Relaxed structures: Fm-3m PbSe(100) on P4/mbm KAlF4(001)

5 cells of PbSe(100) on 4 of KAlF4(001), with [031] along [100]; the film is strained by +2.5% and +2.5% in the plane and −0.5% along its normal. The learned potential PET-MAD placed the film on the substrate, for up to three pairs of terminations. DFT then relaxed up to 6 Å on each side of the interface, with the rest of the substrate held and the rest of the film rigid, and the same atoms of each slab alone.

The interface (24 Al, 96 F, 24 K, 40 Pb and 40 Se atoms), relaxed in r2SCAN+rVV10:
224
Lattice="9.9631 0 0 0 9.9631 0 0 0 56" pbc="T T F"
K 4.971 2.484 7.255
K 9.953 2.484 7.255
K 4.971 7.466 7.255
K 9.953 7.466 7.255
F 2.482 2.501 7.91
F 7.463 2.501 7.91
F 4.96 4.974 7.91
F 9.942 4.974 7.91
F 2.482 7.482 7.91
F 7.463 7.482 7.91
F 4.96 9.956 7.91
F 9.942 9.956 7.91
Al 4.971 0 9.682
Al 9.953 0 9.682
F 1.517 0.964 9.679
F 6.499 0.964 9.679
F 4.023 1.542 9.68
F 9.004 1.542 9.68
Al 2.48 2.493 9.682
Al 7.462 2.493 9.682
F 0.935 3.437 9.682
F 5.917 3.437 9.682
F 3.441 4.021 9.702
F 8.423 4.021 9.702
Al 4.971 4.981 9.682
Al 9.953 4.981 9.682
F 1.517 5.946 9.679
F 6.499 5.946 9.679
F 4.023 6.524 9.68
F 9.004 6.524 9.68
Al 2.48 7.474 9.682
Al 7.462 7.474 9.682
F 0.935 8.418 9.682
F 5.917 8.418 9.682
F 3.441 9.003 9.702
F 8.423 9.003 9.702
F 4.978 0.007 11.453
F 9.96 0.007 11.453
F 2.476 2.484 11.453
F 7.458 2.484 11.453
F 4.978 4.989 11.453
F 9.96 4.989 11.453
F 2.476 7.465 11.453
F 7.458 7.465 11.453
K 2.491 0 12.764
K 7.472 0 12.764
K 0 2.491 12.764
K 4.982 2.491 12.764
K 2.491 4.982 12.764
K 7.472 4.982 12.764
K 0 7.472 12.764
K 4.982 7.472 12.764
F 0 0 14.057
F 4.982 0 14.057
F 2.491 2.491 14.057
F 7.472 2.491 14.057
F 0 4.982 14.057
F 4.982 4.982 14.057
F 2.491 7.472 14.057
F 7.472 7.472 14.057
Al 0 0 15.826
Al 4.982 0 15.826
F 1.546 0.945 15.826
F 6.527 0.945 15.826
F 4.037 1.546 15.826
F 9.018 1.546 15.826
Al 2.491 2.491 15.826
Al 7.472 2.491 15.826
F 0.945 3.436 15.826
F 5.926 3.436 15.826
F 3.436 4.037 15.826
F 8.417 4.037 15.826
Al 0 4.982 15.826
Al 4.982 4.982 15.826
F 1.546 5.926 15.826
F 6.527 5.926 15.826
F 4.037 6.527 15.826
F 9.018 6.527 15.826
Al 2.491 7.472 15.826
Al 7.472 7.472 15.826
F 0.945 8.417 15.826
F 5.926 8.417 15.826
F 3.436 9.018 15.826
F 8.417 9.018 15.826
F 0 0 17.594
F 4.982 0 17.594
F 2.491 2.491 17.594
F 7.472 2.491 17.594
F 0 4.982 17.594
F 4.982 4.982 17.594
F 2.491 7.472 17.594
F 7.472 7.472 17.594
K 2.491 0 18.888
K 7.472 0 18.888
K 0 2.491 18.888
K 4.982 2.491 18.888
K 2.491 4.982 18.888
K 7.472 4.982 18.888
K 0 7.472 18.888
K 4.982 7.472 18.888
F 4.867 0.054 20.168
F 9.855 0.051 20.228
F 2.546 2.395 20.165
F 7.613 2.407 20.163
F 4.888 5.128 20.176
F 9.877 5.119 20.233
F 2.548 7.371 20.239
F 7.61 7.382 20.239
F 5.907 3.426 21.662
F 5.917 8.402 21.748
F 0.924 3.424 21.775
F 1.522 0.915 21.928
F 6.508 0.921 21.863
Al 2.459 2.461 21.926
Al 7.436 2.475 21.916
F 3.396 4.006 21.881
F 8.378 4.015 21.934
Al 4.948 4.945 21.93
F 0.936 8.403 21.857
Al 4.968 9.934 21.928
Al 9.925 4.951 21.993
F 1.498 5.903 22.032
F 6.483 5.909 21.976
Al 2.462 7.441 22.006
Al 7.44 7.457 21.998
F 3.424 8.977 21.981
F 8.404 8.989 22.032
Al 9.946 9.939 21.994
F 3.99 1.492 22.056
F 8.956 1.496 22.137
F 3.976 6.459 22.141
F 8.943 6.465 22.212
F 2.379 2.514 23.688
F 7.243 2.566 23.665
F 5.002 4.743 23.682
F 5.084 9.863 23.686
F 0.008 4.772 23.759
F 2.389 7.502 23.781
F 7.262 7.556 23.763
F 0.09 9.884 23.766
K 2.615 0.03 24.32
K 7.55 0.136 24.323
K 2.511 4.952 24.312
K 7.441 5.04 24.308
Pb 4.89 2.622 27.342
Pb 0.8 0.655 27.395
Se 8.063 1.702 27.37
Se 2.079 3.627 27.388
Pb 9.07 4.538 27.443
Se 6.075 5.581 27.38
Pb 2.908 6.772 27.417
Se 0.096 7.652 27.357
Pb 6.846 8.379 27.394
Se 4.105 9.579 27.376
Se 5.037 2.628 30.247
Se 1.039 0.653 30.283
Pb 7.964 1.602 30.27
Pb 2.03 3.631 30.283
Se 9.04 4.616 30.305
Pb 6 5.585 30.278
Se 3.053 6.636 30.292
Pb 0.008 7.619 30.252
Se 7.018 8.59 30.274
Pb 3.983 9.613 30.28
Pb 1.055 0.637 33.44
Se 8.029 1.633 33.44
Pb 5.04 2.629 33.44
Se 2.051 3.626 33.44
Pb 9.025 4.622 33.44
Se 6.036 5.618 33.44
Pb 3.047 6.615 33.44
Se 0.058 7.611 33.44
Pb 7.032 8.607 33.44
Se 4.043 9.604 33.44
Se 1.055 0.637 36.496
Pb 8.029 1.633 36.496
Se 5.04 2.629 36.496
Pb 2.051 3.626 36.496
Se 9.025 4.622 36.496
Pb 6.036 5.618 36.496
Se 3.047 6.615 36.496
Pb 0.058 7.611 36.496
Se 7.032 8.607 36.496
Pb 4.043 9.604 36.496
Pb 1.055 0.637 39.551
Se 8.029 1.633 39.551
Pb 5.04 2.629 39.551
Se 2.051 3.626 39.551
Pb 9.025 4.622 39.551
Se 6.036 5.618 39.551
Pb 3.047 6.615 39.551
Se 0.058 7.611 39.551
Pb 7.032 8.607 39.551
Se 4.043 9.604 39.551
Se 1.055 0.637 42.607
Pb 8.029 1.633 42.607
Se 5.04 2.629 42.607
Pb 2.051 3.626 42.607
Se 9.025 4.622 42.607
Pb 6.036 5.618 42.607
Se 3.047 6.615 42.607
Pb 0.058 7.611 42.607
Se 7.032 8.607 42.607
Pb 4.043 9.604 42.607
Pb 1.06 0.627 45.832
Se 8.03 1.621 45.811
Pb 5.045 2.619 45.832
Se 2.053 3.613 45.811
Pb 9.03 4.612 45.832
Se 6.038 5.606 45.811
Pb 3.052 6.605 45.832
Se 0.06 7.598 45.811
Pb 7.037 8.597 45.832
Se 4.045 9.591 45.811
Se 1.065 0.619 48.702
Pb 8.021 1.626 48.661
Se 5.051 2.612 48.702
Pb 2.043 3.618 48.661
Se 9.036 4.604 48.702
Pb 6.029 5.611 48.661
Se 3.058 6.597 48.702
Pb 0.051 7.604 48.661
Se 7.043 8.59 48.702
Pb 4.036 9.596 48.661

The strained slab of Fm-3m PbSe(100) alone (40 Pb and 40 Se atoms), relaxed in r2SCAN+rVV10:
80
Lattice="9.9631 0 0 0 9.9631 0 0 0 34.56" pbc="T T F"
Se 8.056 1.706 6.601
Se 2.077 3.699 6.599
Se 6.063 5.691 6.6
Se 0.086 7.686 6.6
Se 4.072 9.676 6.6
Pb 0.904 0.554 6.664
Pb 4.887 2.545 6.663
Pb 8.873 4.539 6.663
Pb 2.896 6.531 6.665
Pb 6.881 8.522 6.664
Se 1.042 0.667 9.536
Pb 7.959 1.635 9.509
Se 5.026 2.659 9.536
Pb 1.98 3.629 9.507
Se 9.011 4.652 9.535
Pb 5.965 5.621 9.507
Se 3.034 6.645 9.537
Pb 9.951 7.614 9.506
Se 7.02 8.637 9.537
Pb 3.973 9.605 9.508
Pb 0.991 0.647 12.692
Se 7.966 1.643 12.692
Pb 4.977 2.639 12.692
Se 1.988 3.636 12.692
Pb 8.962 4.632 12.692
Se 5.973 5.628 12.692
Pb 2.984 6.625 12.692
Se 9.958 7.621 12.692
Pb 6.969 8.617 12.692
Se 3.98 9.614 12.692
Se 0.991 0.647 15.748
Pb 7.966 1.643 15.748
Se 4.977 2.639 15.748
Pb 1.988 3.636 15.748
Se 8.962 4.632 15.748
Pb 5.973 5.628 15.748
Se 2.984 6.625 15.748
Pb 9.958 7.621 15.748
Se 6.969 8.617 15.748
Pb 3.98 9.614 15.748
Pb 0.991 0.647 18.803
Se 7.966 1.643 18.803
Pb 4.977 2.639 18.803
Se 1.988 3.636 18.803
Pb 8.962 4.632 18.803
Se 5.973 5.628 18.803
Pb 2.984 6.625 18.803
Se 9.958 7.621 18.803
Pb 6.969 8.617 18.803
Se 3.98 9.614 18.803
Se 0.991 0.647 21.859
Pb 7.966 1.643 21.859
Se 4.977 2.639 21.859
Pb 1.988 3.636 21.859
Se 8.962 4.632 21.859
Pb 5.973 5.628 21.859
Se 2.984 6.625 21.859
Pb 9.958 7.621 21.859
Se 6.969 8.617 21.859
Pb 3.98 9.614 21.859
Pb 0.996 0.637 25.085
Se 7.967 1.631 25.063
Pb 4.982 2.629 25.085
Se 1.99 3.623 25.063
Pb 8.967 4.622 25.085
Se 5.975 5.616 25.063
Pb 2.989 6.615 25.085
Se 9.96 7.608 25.063
Pb 6.974 8.607 25.085
Se 3.982 9.601 25.063
Pb 7.958 1.636 27.913
Pb 1.98 3.628 27.913
Pb 5.965 5.621 27.913
Pb 9.95 7.613 27.913
Pb 3.973 9.606 27.913
Se 1.002 0.629 27.954
Se 4.987 2.622 27.954
Se 8.973 4.614 27.954
Se 2.995 6.607 27.954
Se 6.98 8.6 27.954
